Relaxed structures from a DFT study of an adatom of Fe on free-standing monolayer 2H-WSe2

They can include metastable forms and reference structures, such as a clean host or a free molecule. Learned potentials proposed many of the starting structures, and made any amorphous part.

A slab (FeSe72W36, charge -2), relaxed in r2SCAN+rVV10:
109
Lattice="19.7951 0 0 -9.8975 17.143 0 0 0 19" pbc="T T F"
Se 0 1.886 7.383
Se 3.294 1.901 7.367
Se 6.59 1.903 7.36
Se 9.898 1.903 7.356
Se 13.206 1.903 7.36
Se 16.502 1.901 7.368
Se -1.643 4.751 7.363
Se 1.644 4.752 7.363
Se 4.944 4.755 7.36
Se 8.246 4.76 7.356
Se 11.55 4.76 7.356
Se 14.853 4.754 7.36
Se -3.296 7.619 7.352
Se 0.001 7.614 7.355
Se 3.297 7.619 7.352
Se 6.598 7.62 7.356
Se 9.898 7.622 7.356
Se 13.199 7.619 7.356
Se -4.947 10.478 7.352
Se -1.648 10.476 7.352
Se 1.65 10.476 7.352
Se 4.948 10.478 7.352
Se 8.252 10.485 7.36
Se 11.544 10.484 7.36
Se -6.603 13.343 7.362
Se -3.303 13.335 7.355
Se 0.001 13.332 7.352
Se 3.304 13.336 7.355
Se 6.604 13.343 7.363
Se 9.898 13.339 7.368
Se -8.264 16.199 7.383
Se -4.96 16.19 7.362
Se -1.65 16.188 7.351
Se 1.651 16.188 7.352
Se 4.961 16.19 7.363
Se 8.264 16.199 7.383
W 0 -0.001 9.047
W 3.299 0.01 9.035
W 16.498 0.01 9.036
W 1.658 2.851 9.036
W 4.944 2.854 9.031
W 8.247 2.855 9.019
W 11.549 2.855 9.02
W 14.852 2.854 9.032
W 18.138 2.85 9.036
W -3.297 5.721 9.02
W 0.001 5.716 9.026
W 3.298 5.721 9.02
W 6.597 5.714 9.019
W 9.898 5.714 9.018
W 13.2 5.713 9.02
W -4.944 8.573 9.017
W -1.648 8.574 9.017
W 1.649 8.574 9.017
W 4.945 8.574 9.017
W 8.248 8.573 9.019
W 11.549 8.573 9.019
W -6.591 11.426 9.02
W -3.296 11.428 9.017
W 0.001 11.428 9.016
W 3.297 11.428 9.017
W 6.593 11.426 9.02
W 9.898 11.434 9.032
W -4.946 14.284 9.026
W -1.648 14.283 9.017
W 1.649 14.283 9.017
W 4.947 14.284 9.027
W 8.257 14.282 9.036
W 11.539 14.281 9.036
W -3.294 17.138 9.019
W 0 17.138 9.017
W 3.294 17.138 9.02
Se 3.296 1.902 10.713
Se 6.599 1.9 10.686
Se 9.898 1.901 10.681
Se 13.197 1.9 10.686
Se 16.5 1.902 10.715
Se -1.655 4.768 10.688
Se 1.656 4.768 10.688
Se 4.946 4.764 10.686
Se 8.247 4.761 10.681
Se 11.549 4.761 10.682
Se 14.85 4.764 10.686
Se -3.297 7.623 10.684
Se 0.001 7.622 10.684
Se 3.298 7.624 10.683
Se 6.596 7.62 10.681
Se 9.898 7.62 10.681
Se 13.2 7.62 10.681
Se -4.943 10.475 10.683
Se -1.647 10.477 10.682
Se 1.649 10.477 10.682
Se 4.944 10.475 10.683
Se 8.245 10.478 10.686
Se 11.551 10.478 10.686
Se -6.595 13.325 10.688
Se -3.296 13.331 10.684
Se 0 13.331 10.682
Se 3.297 13.331 10.684
Se 6.596 13.325 10.689
Se 9.898 13.337 10.713
Se -4.94 16.192 10.688
Se -1.646 16.186 10.683
Se 1.646 16.186 10.684
Se 4.941 16.192 10.688
Se 0 1.991 10.822
Se -8.172 16.147 10.821
Se 8.173 16.147 10.822
Fe 0.001 -0.001 11.649

A slab (FeSe72W36, charge -2, net moment 2 μB), relaxed in r2SCAN+rVV10:
109
Lattice="19.7951 0 0 -9.8975 17.143 0 0 0 19" pbc="T T F"
Se 0.001 1.891 7.136
Se 3.301 1.905 7.083
Se 6.595 1.907 7.098
Se 9.898 1.903 7.079
Se 13.201 1.907 7.098
Se 16.495 1.905 7.083
Se -1.645 4.751 7.109
Se 1.647 4.751 7.109
Se 4.95 4.757 7.097
Se 8.247 4.76 7.091
Se 11.55 4.76 7.091
Se 14.846 4.757 7.097
Se -3.298 7.619 7.095
Se 0.001 7.615 7.085
Se 3.299 7.619 7.095
Se 6.598 7.619 7.079
Se 9.898 7.62 7.091
Se 13.198 7.619 7.079
Se -4.947 10.476 7.095
Se -1.651 10.475 7.095
Se 1.652 10.475 7.095
Se 4.948 10.476 7.095
Se 8.253 10.477 7.098
Se 11.544 10.477 7.097
Se -6.605 13.341 7.109
Se -3.302 13.335 7.085
Se 0.001 13.335 7.096
Se 3.303 13.335 7.085
Se 6.606 13.341 7.11
Se 9.898 13.332 7.083
Se -8.259 16.197 7.135
Se -4.959 16.192 7.109
Se -1.649 16.189 7.095
Se 1.65 16.189 7.095
Se 4.96 16.192 7.109
Se 8.26 16.197 7.135
W 9.898 5.713 8.749
W 3.304 0.039 8.773
W 6.602 0 8.757
W 9.898 0.013 8.753
W 13.194 0 8.757
W 16.492 0.038 8.773
W 1.687 2.842 8.773
W 4.935 2.849 8.76
W 14.861 2.849 8.76
W 18.109 2.842 8.773
W 8.263 2.851 8.752
W 11.534 2.851 8.752
W -3.301 5.715 8.757
W 0.001 5.729 8.764
W 3.302 5.715 8.757
W 6.601 5.728 8.752
W 13.196 5.728 8.752
W -1.636 8.565 8.755
W 1.638 8.565 8.755
W 4.962 8.564 8.752
W 8.237 8.562 8.751
W 11.56 8.562 8.751
W 14.835 8.564 8.752
W -6.597 11.424 8.757
W -3.298 11.442 8.755
W 0.001 11.428 8.754
W 3.299 11.442 8.755
W 6.598 11.424 8.757
W 9.898 11.445 8.76
W -4.934 14.278 8.765
W -1.661 14.278 8.755
W 1.662 14.278 8.755
W 4.936 14.278 8.765
W 8.281 14.262 8.773
W 11.515 14.262 8.773
W -9.897 17.141 8.808
Se 6.604 1.909 10.414
Se 9.898 1.905 10.425
Se 13.192 1.909 10.414
Se -1.653 4.769 10.421
Se 1.654 4.769 10.421
Se 4.956 4.763 10.415
Se 8.249 4.762 10.41
Se 11.547 4.762 10.41
Se 14.84 4.763 10.415
Se -3.3 7.623 10.413
Se 0.001 7.623 10.431
Se 3.301 7.623 10.413
Se 6.599 7.618 10.425
Se 9.898 7.618 10.41
Se 13.197 7.618 10.425
Se -4.945 10.472 10.414
Se -1.65 10.475 10.414
Se 1.651 10.475 10.414
Se 4.947 10.472 10.414
Se 8.251 10.469 10.415
Se 11.546 10.469 10.415
Se -6.594 13.325 10.421
Se -3.295 13.33 10.431
Se 0.001 13.334 10.413
Se 3.296 13.33 10.431
Se 6.595 13.325 10.421
Se -4.94 16.19 10.422
Se -1.645 16.189 10.414
Se 1.646 16.189 10.414
Se 4.941 16.19 10.422
Se 3.315 1.914 10.462
Se 16.481 1.913 10.461
Se 0.001 1.951 10.467
Se 9.898 13.316 10.462
Se -8.207 16.167 10.468
Se 8.208 16.167 10.468
Fe 0.001 0 11.921

A slab (FeSe72W36, charge -2, net moment 4 μB), relaxed in r2SCAN+rVV10:
109
Lattice="19.7951 0 0 -9.8975 17.143 0 0 0 19" pbc="T T F"
Se 3.293 1.895 7.335
Se 6.597 1.893 7.308
Se 9.901 1.893 7.308
Se 13.204 1.895 7.334
Se 1.637 4.757 7.332
Se 4.945 4.759 7.302
Se 8.249 4.756 7.283
Se 11.552 4.759 7.302
Se 14.86 4.758 7.332
Se -3.288 7.599 7.34
Se -0.009 7.599 7.341
Se 3.29 7.622 7.306
Se 6.595 7.622 7.285
Se 9.902 7.622 7.285
Se 13.207 7.622 7.307
Se -4.943 10.481 7.324
Se -1.649 10.472 7.325
Se 1.645 10.481 7.324
Se 4.943 10.483 7.302
Se 8.249 10.485 7.299
Se 11.555 10.483 7.302
Se -3.303 13.337 7.33
Se 0.005 13.337 7.329
Se 6.596 13.346 7.333
Se 9.901 13.346 7.333
Se -6.611 13.355 7.34
Se 3.314 13.355 7.341
Se -4.971 16.191 7.337
Se -1.649 16.187 7.324
Se 1.673 16.191 7.337
Se -0.029 1.888 7.45
Se -1.649 4.699 7.422
Se -8.311 16.229 7.431
Se 5.012 16.228 7.43
Se 8.249 16.217 7.429
Se 16.526 1.888 7.452
W 6.61 5.717 8.949
W 9.887 5.718 8.949
W 8.249 8.565 8.949
W 3.315 0.014 9.025
W 13.182 0.015 9.025
W 1.684 2.876 9.003
W 4.96 2.859 8.973
W 8.248 2.862 8.96
W 11.538 2.859 8.973
W 14.811 2.877 9.003
W 0.019 5.711 9.024
W 3.301 5.721 8.972
W 13.196 5.721 8.972
W 16.478 5.711 9.024
W -4.947 8.572 8.982
W -1.649 8.577 8.999
W 1.65 8.572 8.982
W 4.952 8.573 8.958
W 11.544 8.573 8.958
W -3.289 11.43 8.989
W -0.009 11.431 8.989
W 3.306 11.429 8.982
W 6.592 11.418 8.971
W 9.905 11.418 8.971
W 13.191 11.43 8.982
W -4.948 14.289 9
W -1.648 14.283 8.99
W 1.649 14.289 9
W 4.962 14.272 9.024
W 8.249 14.256 9.001
W 11.536 14.272 9.023
W -3.305 17.138 8.984
W 0.007 17.138 8.984
W 16.564 0.016 9.146
W 19.727 0.019 9.146
W 18.148 2.819 9.145
Se 6.611 1.912 10.633
Se 9.886 1.912 10.633
Se 4.969 4.774 10.622
Se 8.249 4.768 10.619
Se 11.528 4.774 10.622
Se 3.313 7.626 10.632
Se 6.605 7.617 10.615
Se 9.892 7.617 10.615
Se 13.184 7.626 10.632
Se -4.95 10.477 10.643
Se 1.652 10.477 10.643
Se 4.952 10.462 10.635
Se 8.249 10.457 10.622
Se 11.546 10.462 10.635
Se -1.649 16.194 10.646
Se 3.344 1.926 10.669
Se 13.153 1.926 10.67
Se -1.649 4.796 10.715
Se 1.69 4.787 10.671
Se 14.808 4.787 10.672
Se -3.307 7.633 10.663
Se 0.009 7.633 10.662
Se -1.649 10.481 10.66
Se -6.592 13.322 10.663
Se -3.295 13.332 10.656
Se -0.003 13.331 10.657
Se 3.294 13.322 10.663
Se 6.597 13.285 10.669
Se 9.9 13.285 10.668
Se -8.23 16.181 10.707
Se -4.933 16.189 10.669
Se 1.635 16.189 10.669
Se 4.932 16.181 10.708
Se 0.148 1.997 10.872
Se 16.35 1.997 10.869
Se 8.248 16.007 10.891
Fe 18.145 0.948 11.717

A slab (FeSe72W36, charge -2, net moment 4 μB), relaxed in r2SCAN+rVV10:
109
Lattice="19.7951 0 0 -9.8975 17.143 0 0 0 19" pbc="T T F"
Se 9.898 1.903 7.249
Se 6.598 7.619 7.249
Se 13.198 7.619 7.249
Se 3.295 1.901 7.279
Se 6.589 1.907 7.268
Se 13.207 1.907 7.268
Se 16.501 1.901 7.279
Se -1.644 4.741 7.286
Se 1.645 4.74 7.286
Se 4.946 4.753 7.268
Se 8.246 4.76 7.257
Se 11.55 4.76 7.257
Se 14.85 4.753 7.267
Se -3.298 7.617 7.259
Se 0.001 7.607 7.258
Se 3.299 7.617 7.259
Se 9.898 7.623 7.258
Se -4.951 10.479 7.259
Se -1.651 10.475 7.259
Se 1.652 10.475 7.259
Se 4.952 10.479 7.259
Se 8.255 10.484 7.268
Se 11.541 10.484 7.268
Se -6.613 13.349 7.287
Se -3.309 13.338 7.258
Se 0 13.336 7.26
Se 3.31 13.338 7.258
Se 6.615 13.349 7.287
Se 9.898 13.339 7.279
Se -4.969 16.197 7.286
Se -1.652 16.191 7.259
Se 1.653 16.191 7.258
Se 4.97 16.197 7.285
Se 0 1.863 7.369
Se -8.284 16.212 7.368
Se 8.285 16.212 7.368
W 6.605 0 8.927
W 9.898 0.006 8.917
W 13.191 0 8.927
W 4.94 2.853 8.94
W 8.257 2.852 8.919
W 11.539 2.852 8.919
W 14.856 2.853 8.94
W -3.302 5.719 8.927
W 0 5.719 8.941
W 3.303 5.719 8.927
W 6.598 5.723 8.919
W 9.898 5.714 8.915
W 13.198 5.723 8.919
W -1.642 8.566 8.92
W 1.643 8.566 8.92
W 4.956 8.568 8.918
W 8.239 8.567 8.919
W 11.557 8.567 8.919
W 14.84 8.568 8.918
W -6.595 11.423 8.927
W -3.3 11.436 8.92
W 0.001 11.428 8.917
W 3.302 11.436 8.92
W 6.597 11.423 8.927
W 9.898 11.439 8.94
W -4.942 14.284 8.941
W -1.658 14.283 8.92
W 1.659 14.283 8.92
W 4.944 14.283 8.94
W 3.311 0.039 8.964
W 16.485 0.039 8.964
W 1.692 2.846 8.964
W 18.104 2.847 8.964
W 8.278 14.257 8.965
W 11.518 14.257 8.965
W 0 0 9.081
Se 6.609 1.908 10.588
Se 9.898 1.903 10.587
Se 13.188 1.908 10.588
Se -1.662 4.782 10.602
Se 1.663 4.781 10.602
Se 4.957 4.769 10.589
Se 8.25 4.763 10.577
Se 11.546 4.762 10.576
Se 14.839 4.769 10.589
Se -3.302 7.627 10.583
Se 0.001 7.626 10.594
Se 3.303 7.627 10.583
Se 6.598 7.619 10.587
Se 9.898 7.618 10.576
Se 13.198 7.618 10.587
Se -4.943 10.47 10.583
Se -1.648 10.476 10.578
Se 1.65 10.476 10.578
Se 4.944 10.471 10.583
Se 8.246 10.466 10.588
Se 11.55 10.466 10.589
Se -6.586 13.313 10.601
Se -3.292 13.329 10.594
Se 0.001 13.333 10.578
Se 3.293 13.329 10.594
Se 6.587 13.313 10.601
Se -4.924 16.191 10.602
Se -1.641 16.189 10.583
Se 1.642 16.189 10.583
Se 4.925 16.191 10.601
Se 3.321 1.916 10.651
Se 16.475 1.916 10.65
Se 9.898 13.31 10.651
Se 0 2.048 10.758
Se -8.124 16.119 10.761
Se 8.124 16.119 10.761
Fe 0 -0.002 11.751

A slab (FeSe72W36, charge -2, net moment 2 μB), relaxed in HSE06:
109
Lattice="19.7233 0 0 -9.8616 17.0809 0 0 0 19" pbc="T T F"
Se 0 1.886 7.049
Se 3.288 1.898 7.008
Se 6.572 1.899 7.02
Se 9.862 1.896 7.004
Se 13.153 1.9 7.02
Se 16.436 1.899 7.008
Se -1.64 4.734 7.032
Se 1.641 4.733 7.032
Se 4.932 4.741 7.02
Se 8.218 4.744 7.013
Se 11.507 4.744 7.014
Se 14.793 4.741 7.02
Se -3.286 7.592 7.018
Se 0 7.588 7.01
Se 3.287 7.591 7.018
Se 6.574 7.592 7.004
Se 9.862 7.592 7.013
Se 13.151 7.592 7.004
Se -4.93 10.439 7.018
Se -1.644 10.437 7.019
Se 1.645 10.437 7.019
Se 4.931 10.438 7.018
Se 8.222 10.439 7.02
Se 11.503 10.439 7.02
Se -6.582 13.293 7.031
Se -3.29 13.287 7.009
Se 0.001 13.286 7.018
Se 3.291 13.286 7.01
Se 6.582 13.292 7.031
Se 9.861 13.283 7.007
Se -8.228 16.137 7.049
Se -4.941 16.134 7.031
Se -1.643 16.131 7.018
Se 1.645 16.131 7.018
Se 4.943 16.134 7.032
Se 8.229 16.137 7.05
W 0 0.001 8.718
W 3.291 0.035 8.69
W 6.578 0 8.676
W 9.863 0.011 8.672
W 13.147 0.001 8.676
W 16.435 0.036 8.691
W 1.675 2.829 8.691
W 4.919 2.839 8.678
W 8.231 2.842 8.671
W 11.494 2.842 8.671
W 14.805 2.839 8.678
W 18.048 2.83 8.691
W -3.289 5.696 8.676
W 0 5.707 8.683
W 3.291 5.696 8.676
W 6.578 5.706 8.671
W 9.862 5.693 8.669
W 13.147 5.706 8.671
W -1.633 8.535 8.675
W 1.634 8.535 8.675
W 4.942 8.534 8.672
W 8.209 8.531 8.671
W 11.515 8.531 8.671
W 14.783 8.534 8.672
W -6.573 11.385 8.676
W -3.286 11.399 8.674
W 0.001 11.387 8.674
W 3.287 11.399 8.675
W 6.574 11.384 8.676
W 9.862 11.401 8.678
W -4.919 14.227 8.682
W -1.653 14.227 8.674
W 1.654 14.227 8.675
W 4.919 14.226 8.683
W 8.248 14.213 8.69
W 11.475 14.213 8.69
Se 6.58 1.902 10.329
Se 9.862 1.898 10.338
Se 13.145 1.902 10.33
Se -1.646 4.749 10.335
Se 1.648 4.749 10.335
Se 4.938 4.746 10.33
Se 8.22 4.745 10.326
Se 11.505 4.745 10.326
Se 14.787 4.746 10.33
Se -3.288 7.595 10.33
Se 0 7.596 10.344
Se 3.289 7.594 10.33
Se 6.575 7.591 10.338
Se 9.862 7.59 10.326
Se 13.149 7.591 10.338
Se -4.929 10.435 10.33
Se -1.644 10.438 10.33
Se 1.644 10.438 10.33
Se 4.929 10.435 10.33
Se 8.22 10.431 10.33
Se 11.504 10.432 10.329
Se -6.572 13.28 10.335
Se -3.284 13.283 10.344
Se 0 13.285 10.33
Se 3.284 13.282 10.344
Se 6.572 13.279 10.335
Se -4.924 16.132 10.334
Se -1.639 16.131 10.329
Se 1.641 16.131 10.33
Se 4.926 16.132 10.335
Se -0.001 1.93 10.376
Se 3.304 1.906 10.371
Se 16.421 1.907 10.372
Se 9.861 13.266 10.371
Se -8.187 16.115 10.373
Se 8.19 16.114 10.374
Fe -9.861 17.079 11.996

A slab (FeSe72W36, charge +1, net moment 3 μB), relaxed in HSE06:
109
Lattice="19.7233 0 0 -9.8616 17.0809 0 0 0 19" pbc="T T F"
Se 0 1.9 7.147
Se 3.291 1.9 7.12
Se 6.574 1.9 7.11
Se 9.862 1.899 7.103
Se 13.15 1.899 7.11
Se 16.434 1.899 7.12
Se -1.646 4.742 7.118
Se 1.647 4.742 7.118
Se 4.933 4.743 7.11
Se 8.219 4.745 7.102
Se 11.505 4.745 7.102
Se 14.792 4.743 7.11
Se -3.288 7.591 7.105
Se 0.001 7.586 7.109
Se 3.289 7.591 7.105
Se 6.576 7.591 7.103
Se 9.862 7.591 7.102
Se 13.148 7.59 7.103
Se -4.931 10.437 7.104
Se -1.644 10.437 7.103
Se 1.645 10.437 7.103
Se 4.932 10.437 7.105
Se 8.221 10.438 7.11
Se 11.504 10.438 7.11
Se -6.577 13.283 7.118
Se -3.291 13.287 7.108
Se 0.001 13.285 7.103
Se 3.292 13.287 7.109
Se 6.578 13.283 7.118
Se 9.862 13.282 7.12
Se -8.215 16.13 7.147
Se -4.931 16.135 7.118
Se -1.643 16.133 7.104
Se 1.644 16.133 7.104
Se 4.931 16.135 7.118
Se 8.216 16.13 7.147
W 0 0 8.795
W 3.306 0.013 8.792
W 6.581 0.001 8.773
W 9.862 0.001 8.766
W 13.143 0.001 8.773
W 16.419 0.013 8.792
W 4.936 2.849 8.779
W 8.221 2.849 8.767
W 11.503 2.849 8.767
W 14.788 2.849 8.779
W 1.664 2.855 8.793
W 18.06 2.855 8.793
W -3.291 5.698 8.773
W 0 5.693 8.778
W 3.292 5.698 8.773
W 6.578 5.694 8.767
W 9.862 5.693 8.765
W 13.146 5.694 8.767
W -4.932 8.539 8.766
W -1.644 8.54 8.767
W 1.645 8.54 8.767
W 4.933 8.539 8.766
W 8.22 8.537 8.767
W 11.505 8.537 8.767
W -6.572 11.38 8.773
W -3.287 11.386 8.767
W 0.001 11.387 8.765
W 3.288 11.386 8.767
W 6.573 11.381 8.773
W 9.862 11.382 8.779
W -4.931 14.234 8.778
W -1.642 14.235 8.767
W 1.643 14.235 8.767
W 4.932 14.234 8.778
W 8.221 14.212 8.792
W 11.503 14.212 8.792
Se 6.586 1.9 10.435
Se 9.862 1.899 10.429
Se 13.138 1.9 10.435
Se 0 1.951 10.446
Se 8.222 4.746 10.429
Se 11.503 4.746 10.429
Se -1.654 4.766 10.443
Se 1.655 4.766 10.443
Se 4.939 4.753 10.435
Se 14.785 4.753 10.435
Se -3.289 7.598 10.431
Se 0.001 7.598 10.432
Se 3.29 7.598 10.431
Se 6.576 7.591 10.429
Se 9.862 7.588 10.429
Se 13.148 7.591 10.429
Se -4.926 10.432 10.431
Se -1.642 10.439 10.428
Se 1.643 10.439 10.428
Se 4.927 10.433 10.431
Se 8.215 10.427 10.435
Se 11.509 10.427 10.435
Se -6.56 13.265 10.443
Se -3.281 13.281 10.431
Se 0 13.283 10.428
Se 3.282 13.281 10.432
Se 6.562 13.265 10.443
Se -8.171 16.105 10.445
Se -4.906 16.13 10.443
Se -1.636 16.13 10.431
Se 1.637 16.13 10.431
Se 4.907 16.13 10.443
Se 8.172 16.105 10.446
Se 3.307 1.908 10.454
Se 16.418 1.908 10.454
Se 9.862 13.263 10.454
Fe 0.001 -0.001 11.898

A slab (FeSe72W36, net moment 4 μB), relaxed in HSE06:
109
Lattice="19.7233 0 0 -9.8616 17.0809 0 0 0 19" pbc="T T F"
Se 0 1.89 7.042
Se 3.288 1.898 7.026
Se 6.574 1.899 7.019
Se 9.862 1.898 7.016
Se 13.15 1.899 7.02
Se 16.436 1.898 7.026
Se -1.644 4.739 7.027
Se 1.645 4.739 7.027
Se 4.932 4.744 7.02
Se 8.219 4.745 7.016
Se 11.506 4.745 7.016
Se 14.793 4.744 7.02
Se -3.286 7.591 7.019
Se 0.001 7.587 7.022
Se 3.287 7.591 7.019
Se 6.575 7.592 7.017
Se 9.862 7.591 7.016
Se 13.15 7.592 7.017
Se -4.931 10.439 7.019
Se -1.643 10.438 7.019
Se 1.645 10.438 7.019
Se 4.932 10.439 7.019
Se 8.22 10.439 7.02
Se 11.505 10.439 7.02
Se -6.58 13.287 7.027
Se -3.29 13.287 7.021
Se 0.001 13.285 7.019
Se 3.292 13.287 7.021
Se 6.581 13.287 7.027
Se 9.862 13.285 7.026
Se -8.224 16.136 7.042
Se -4.935 16.136 7.027
Se -1.644 16.132 7.018
Se 1.645 16.132 7.018
Se 4.936 16.136 7.027
Se 8.225 16.136 7.042
W 0 0 8.708
W 3.292 0.01 8.694
W 6.578 0.002 8.682
W 9.862 0 8.679
W 13.146 0.002 8.682
W 16.433 0.01 8.694
W 1.654 2.845 8.694
W 4.935 2.849 8.684
W 8.22 2.848 8.678
W 11.504 2.848 8.678
W 14.789 2.849 8.684
W 18.07 2.845 8.694
W -3.29 5.695 8.683
W 0.001 5.691 8.687
W 3.291 5.695 8.683
W 6.577 5.694 8.679
W 9.862 5.694 8.677
W 13.148 5.694 8.679
W -4.931 8.54 8.679
W -1.643 8.54 8.681
W 1.644 8.54 8.681
W 4.932 8.54 8.679
W 8.219 8.539 8.679
W 11.506 8.539 8.679
W -6.574 11.384 8.683
W -3.287 11.387 8.681
W 0.001 11.387 8.68
W 3.288 11.387 8.681
W 6.575 11.384 8.683
W 9.862 11.383 8.684
W -4.932 14.235 8.687
W -1.643 14.234 8.68
W 1.644 14.234 8.68
W 4.933 14.235 8.687
W 8.225 14.226 8.694
W 11.499 14.226 8.694
Se 6.58 1.9 10.343
Se 9.862 1.899 10.34
Se 13.144 1.9 10.343
Se 4.936 4.748 10.344
Se 8.22 4.746 10.34
Se 11.504 4.746 10.34
Se 14.788 4.748 10.344
Se -1.649 4.753 10.349
Se 1.65 4.753 10.349
Se -3.288 7.594 10.342
Se 0.001 7.593 10.344
Se 3.289 7.594 10.342
Se 6.576 7.591 10.341
Se 9.862 7.589 10.34
Se 13.149 7.591 10.341
Se -4.929 10.436 10.342
Se -1.643 10.438 10.342
Se 1.644 10.438 10.342
Se 4.93 10.436 10.342
Se 8.218 10.432 10.344
Se 11.506 10.432 10.344
Se -6.57 13.276 10.349
Se -3.285 13.284 10.343
Se 0.001 13.285 10.341
Se 3.286 13.284 10.343
Se 6.571 13.276 10.349
Se -4.92 16.133 10.349
Se -1.64 16.132 10.342
Se 1.641 16.132 10.342
Se 4.921 16.133 10.349
Se 0 1.926 10.376
Se 3.3 1.905 10.36
Se 16.424 1.905 10.36
Se 9.862 13.271 10.36
Se -8.192 16.118 10.376
Se 8.193 16.117 10.376
Fe 0.001 -0.001 11.984

A slab (FeSe72W36, charge -1, net moment 5 μB), relaxed in HSE06:
109
Lattice="19.7233 0 0 -9.8616 17.0809 0 0 0 19" pbc="T T F"
Se 0.001 1.891 7.049
Se 3.288 1.897 7.03
Se 6.575 1.898 7.023
Se 9.863 1.898 7.02
Se 13.15 1.898 7.023
Se 16.438 1.898 7.031
Se -1.645 4.739 7.031
Se 1.645 4.738 7.031
Se 4.931 4.744 7.023
Se 8.218 4.744 7.018
Se 11.506 4.744 7.019
Se 14.793 4.745 7.023
Se -3.286 7.591 7.021
Se 0 7.588 7.025
Se 3.286 7.59 7.022
Se 6.575 7.59 7.02
Se 9.862 7.591 7.018
Se 13.148 7.591 7.02
Se -4.931 10.44 7.021
Se -1.644 10.438 7.022
Se 1.644 10.438 7.022
Se 4.931 10.439 7.021
Se 8.218 10.438 7.023
Se 11.505 10.438 7.023
Se -6.58 13.286 7.03
Se -3.29 13.287 7.025
Se 0.001 13.286 7.022
Se 3.291 13.287 7.025
Se 6.581 13.286 7.031
Se 9.862 13.285 7.03
Se -8.223 16.135 7.049
Se -4.935 16.136 7.03
Se -1.644 16.132 7.022
Se 1.646 16.132 7.021
Se 4.936 16.136 7.031
Se 8.225 16.135 7.049
W 0.001 -0.001 8.712
W 3.294 0.009 8.696
W 6.579 0.001 8.683
W 9.863 -0.001 8.679
W 13.146 0.001 8.683
W 16.431 0.009 8.696
W 1.656 2.847 8.696
W 4.936 2.849 8.684
W 8.22 2.848 8.679
W 11.506 2.848 8.679
W 14.789 2.85 8.684
W 18.069 2.847 8.696
W -3.29 5.696 8.683
W 0 5.691 8.687
W 3.291 5.695 8.683
W 6.577 5.693 8.679
W 9.862 5.693 8.677
W 13.148 5.694 8.679
W -4.931 8.541 8.679
W -1.645 8.541 8.681
W 1.645 8.541 8.681
W 4.931 8.54 8.679
W 8.219 8.538 8.679
W 11.504 8.539 8.679
W -3.287 11.386 8.681
W 0 11.387 8.68
W 3.287 11.386 8.681
W 6.574 11.383 8.683
W 9.861 11.381 8.684
W 13.149 11.383 8.683
W -4.933 14.235 8.687
W -1.642 14.235 8.681
W 1.644 14.235 8.681
W 4.933 14.235 8.687
W 8.224 14.224 8.696
W 11.501 14.223 8.696
Se 6.582 1.9 10.341
Se 9.863 1.899 10.337
Se 13.144 1.9 10.341
Se 4.936 4.749 10.341
Se 8.22 4.745 10.337
Se 11.505 4.745 10.337
Se 14.788 4.749 10.341
Se -1.65 4.754 10.347
Se 1.65 4.754 10.347
Se -3.288 7.594 10.34
Se 0 7.594 10.34
Se 3.288 7.593 10.34
Se 6.576 7.59 10.337
Se 9.862 7.589 10.337
Se 13.147 7.591 10.337
Se -4.929 10.436 10.34
Se -1.643 10.439 10.339
Se 1.644 10.438 10.339
Se 4.929 10.436 10.34
Se 8.217 10.431 10.341
Se 11.506 10.431 10.341
Se -6.569 13.274 10.347
Se -3.284 13.284 10.34
Se 0.001 13.285 10.339
Se 3.285 13.283 10.34
Se 6.57 13.274 10.347
Se -4.919 16.132 10.347
Se -1.64 16.131 10.34
Se 1.642 16.131 10.34
Se 4.92 16.133 10.347
Se 0.001 1.931 10.372
Se 3.301 1.905 10.358
Se 16.425 1.905 10.358
Se 9.862 13.27 10.358
Se -8.188 16.115 10.372
Se 8.19 16.115 10.372
Fe 0.002 -0.001 11.982
